Relaxed structures: Immm Ti3B4(001) on F-43m CdSe(110)

8 cells of Ti3B4(001) on 3 of CdSe(110), with [110] along [1-10]; the film is strained by +4.9% and −4.3% in the plane and +0.6% along its normal. The learned potential PET-MAD placed the film on the substrate, for up to three pairs of terminations. DFT then relaxed up to 6 Å on each side of the interface, with the rest of the substrate held and the rest of the film rigid, and the same atoms of each slab alone.

The interface (64 B, 33 Cd, 33 Se and 48 Ti atoms), relaxed in r2SCAN+rVV10:
178
Lattice="4.3211 0 0 0 18.3327 0 0 0 50.4" pbc="T T F"
Se 2.166 1.693 7.271
Se 2.166 7.804 7.271
Se 2.166 13.915 7.271
Cd 0.005 0.479 8.003
Cd 0.005 6.59 8.003
Cd 0.005 12.701 8.003
Cd 2.165 3.071 9.496
Cd 2.165 9.182 9.496
Cd 2.165 15.293 9.496
Se 0.004 4.598 9.665
Se 0.004 10.708 9.665
Se 0.004 16.819 9.665
Se 2.165 1.574 11.733
Se 2.165 7.685 11.733
Se 2.165 13.796 11.733
Cd 0.005 0.041 11.822
Cd 0.005 6.152 11.822
Cd 0.005 12.263 11.822
Cd 2.161 3.055 13.928
Se 0 4.583 13.928
Cd 2.161 9.166 13.928
Se 0 10.694 13.928
Cd 2.161 15.277 13.928
Se 0 16.805 13.928
Cd 0 0 16.088
Se 2.161 1.528 16.088
Cd 0 6.111 16.088
Se 2.161 7.639 16.088
Cd 0 12.222 16.088
Se 2.161 13.749 16.088
Cd 2.161 3.055 18.249
Se 0 4.583 18.249
Cd 2.161 9.166 18.249
Se 0 10.694 18.249
Cd 2.161 15.277 18.249
Se 0 16.805 18.249
Cd 0 0 20.409
Se 2.161 1.528 20.409
Cd 0 6.111 20.409
Se 2.161 7.639 20.409
Cd 0 12.222 20.409
Se 2.161 13.749 20.409
Cd 2.161 3.055 22.57
Se 0 4.583 22.57
Cd 2.161 9.166 22.57
Se 0 10.694 22.57
Cd 2.161 15.277 22.57
Se 0 16.805 22.57
Cd 0.08 0.07 24.653
Se 2.242 1.566 24.725
Cd 4.294 6.082 24.742
Se 2.123 7.64 24.744
Se 2.072 13.68 24.701
Cd 4.218 12.142 24.764
Se 0.305 16.738 26.657
Cd 2.478 15.184 26.815
Cd 2.33 3.017 26.896
Cd 1.541 8.977 26.926
Se 0.162 4.717 26.974
Se 3.785 10.754 26.962
Cd 1.51 11.694 28.726
Cd 2.561 5.271 28.962
Cd 0.484 17.762 29.024
Se 2.655 1.737 29.219
Se 0.8 8.153 29.445
Se 2.705 14.855 29.49
Ti 0.622 1.237 31.16
Ti 2.748 3.436 31.179
Ti 0.673 5.881 31.174
Ti 2.823 8.084 31.206
Ti 0.662 10.302 31.188
Ti 2.734 12.72 31.177
Ti 0.591 14.943 31.208
Ti 2.759 17.169 31.197
B 0.612 3.51 31.981
B 2.803 5.826 32.026
B 2.805 10.355 31.982
B 0.598 12.675 31.995
B 0.608 17.206 32.038
B 2.778 1.166 32.066
B 0.644 8.075 32.13
B 2.763 14.955 32.139
B 1.704 4.658 32.849
B 3.861 11.514 32.845
B 1.686 0.035 32.865
B 3.854 2.34 32.866
B 3.88 6.932 32.9
B 1.726 9.216 32.89
B 1.68 13.811 32.895
B 3.849 16.094 32.904
Ti 1.693 2.338 33.748
Ti 3.864 4.639 33.742
Ti 1.701 11.514 33.738
Ti 3.855 0.046 33.759
Ti 1.715 6.929 33.779
Ti 3.874 9.229 33.77
Ti 3.853 13.798 33.772
Ti 1.691 16.097 33.784
B 1.702 4.638 34.644
B 3.861 11.512 34.642
B 1.695 0.05 34.658
B 3.86 2.347 34.65
B 3.868 6.928 34.672
B 1.713 9.229 34.666
B 1.69 13.793 34.668
B 3.856 16.093 34.678
B 2.779 1.198 35.561
B 0.621 3.492 35.557
B 2.782 5.78 35.568
B 0.626 8.075 35.574
B 2.785 10.369 35.567
B 0.616 12.655 35.566
B 2.775 14.947 35.577
B 0.617 17.241 35.579
Ti 0.62 1.199 36.336
Ti 2.781 3.491 36.336
Ti 0.62 5.783 36.336
Ti 2.781 8.074 36.336
Ti 0.62 10.366 36.336
Ti 2.781 12.657 36.336
Ti 0.62 14.949 36.336
Ti 2.781 17.24 36.336
Ti 2.78 1.199 38.086
Ti 0.619 3.491 38.086
Ti 2.78 5.782 38.086
Ti 0.619 8.074 38.086
Ti 2.78 10.366 38.086
Ti 0.619 12.657 38.086
Ti 2.78 14.949 38.086
Ti 0.619 17.24 38.086
B 0.62 1.199 38.852
B 2.781 3.49 38.852
B 0.62 5.782 38.852
B 2.781 8.073 38.852
B 0.62 10.365 38.852
B 2.781 12.656 38.852
B 0.62 14.948 38.852
B 2.781 17.24 38.852
B 3.861 0.053 39.761
B 1.7 2.345 39.761
B 3.861 4.636 39.761
B 1.7 6.928 39.761
B 3.861 9.219 39.761
B 1.7 11.511 39.761
B 3.861 13.803 39.761
B 1.7 16.094 39.761
Ti 1.7 0.052 40.655
Ti 3.861 2.344 40.655
Ti 1.7 4.635 40.655
Ti 3.861 6.927 40.655
Ti 1.7 9.219 40.655
Ti 3.861 11.51 40.655
Ti 1.7 13.802 40.655
Ti 3.861 16.093 40.655
B 3.861 0.052 41.528
B 1.701 2.344 41.528
B 3.861 4.635 41.528
B 1.701 6.927 41.528
B 3.861 9.219 41.528
B 1.701 11.51 41.528
B 3.861 13.802 41.528
B 1.701 16.093 41.528
B 0.62 1.198 42.454
B 2.781 3.49 42.454
B 0.62 5.781 42.454
B 2.781 8.073 42.454
B 0.62 10.364 42.454
B 2.781 12.656 42.454
B 0.62 14.947 42.454
B 2.781 17.239 42.454
Ti 2.78 1.199 43.157
Ti 0.62 3.491 43.157
Ti 2.78 5.783 43.157
Ti 0.62 8.074 43.157
Ti 2.78 10.366 43.157
Ti 0.62 12.657 43.157
Ti 2.78 14.949 43.157
Ti 0.62 17.241 43.157

The strained slab of Immm Ti3B4(001) alone (64 B and 48 Ti atoms), relaxed in r2SCAN+rVV10:
112
Lattice="4.3211 0 0 0 18.3327 0 0 0 25.6" pbc="T T F"
Ti 0.614 1.198 6.867
Ti 2.772 3.475 6.868
Ti 0.61 5.764 6.866
Ti 2.774 8.071 6.867
Ti 0.614 10.364 6.867
Ti 2.771 12.641 6.868
Ti 0.61 14.931 6.866
Ti 2.775 17.238 6.867
B 2.773 1.19 7.594
B 0.612 3.481 7.595
B 2.772 5.773 7.59
B 0.613 8.064 7.59
B 2.773 10.356 7.594
B 0.612 12.647 7.594
B 2.772 14.939 7.59
B 0.613 17.231 7.589
B 1.692 0.044 8.487
B 3.853 2.335 8.49
B 1.693 4.627 8.488
B 3.853 6.918 8.485
B 1.693 9.21 8.487
B 3.853 11.502 8.49
B 1.693 13.793 8.488
B 3.853 16.085 8.485
Ti 3.853 0.043 9.367
Ti 1.692 2.335 9.369
Ti 3.853 4.627 9.368
Ti 1.693 6.919 9.366
Ti 3.853 9.21 9.367
Ti 1.693 11.502 9.369
Ti 3.853 13.793 9.368
Ti 1.692 16.085 9.366
B 1.692 0.044 10.259
B 3.853 2.335 10.26
B 1.693 4.627 10.259
B 3.853 6.919 10.258
B 1.692 9.21 10.259
B 3.853 11.502 10.26
B 1.693 13.793 10.259
B 3.853 16.085 10.258
B 2.773 1.189 11.176
B 0.612 3.481 11.176
B 2.773 5.773 11.175
B 0.612 8.064 11.174
B 2.773 10.356 11.176
B 0.612 12.648 11.176
B 2.773 14.939 11.175
B 0.612 17.23 11.174
Ti 0.612 1.19 11.925
Ti 2.773 3.481 11.925
Ti 0.612 5.773 11.925
Ti 2.773 8.065 11.925
Ti 0.612 10.356 11.925
Ti 2.773 12.648 11.925
Ti 0.612 14.939 11.925
Ti 2.773 17.231 11.925
Ti 2.772 1.19 13.676
Ti 0.612 3.481 13.676
Ti 2.772 5.773 13.676
Ti 0.612 8.064 13.676
Ti 2.772 10.356 13.676
Ti 0.612 12.648 13.676
Ti 2.772 14.939 13.676
Ti 0.612 17.231 13.676
B 0.612 1.189 14.441
B 2.773 3.481 14.441
B 0.612 5.772 14.441
B 2.773 8.064 14.441
B 0.612 10.355 14.441
B 2.773 12.647 14.441
B 0.612 14.938 14.441
B 2.773 17.23 14.441
B 3.853 0.043 15.35
B 1.692 2.335 15.35
B 3.853 4.627 15.35
B 1.692 6.918 15.35
B 3.853 9.21 15.35
B 1.692 11.501 15.35
B 3.853 13.793 15.35
B 1.692 16.084 15.35
Ti 1.692 0.043 16.244
Ti 3.853 2.334 16.244
Ti 1.692 4.626 16.244
Ti 3.853 6.917 16.244
Ti 1.692 9.209 16.244
Ti 3.853 11.501 16.244
Ti 1.692 13.792 16.244
Ti 3.853 16.084 16.244
B 3.853 0.043 17.118
B 1.693 2.334 17.118
B 3.853 4.626 17.118
B 1.693 6.917 17.118
B 3.853 9.209 17.118
B 1.693 11.501 17.118
B 3.853 13.792 17.118
B 1.693 16.084 17.118
B 0.612 1.188 18.044
B 2.773 3.48 18.044
B 0.612 5.772 18.044
B 2.773 8.063 18.044
B 0.612 10.355 18.044
B 2.773 12.646 18.044
B 0.612 14.938 18.044
B 2.773 17.23 18.044
Ti 2.772 1.19 18.747
Ti 0.612 3.481 18.747
Ti 2.772 5.773 18.747
Ti 0.612 8.065 18.747
Ti 2.772 10.356 18.747
Ti 0.612 12.648 18.747
Ti 2.772 14.939 18.747
Ti 0.612 17.231 18.747
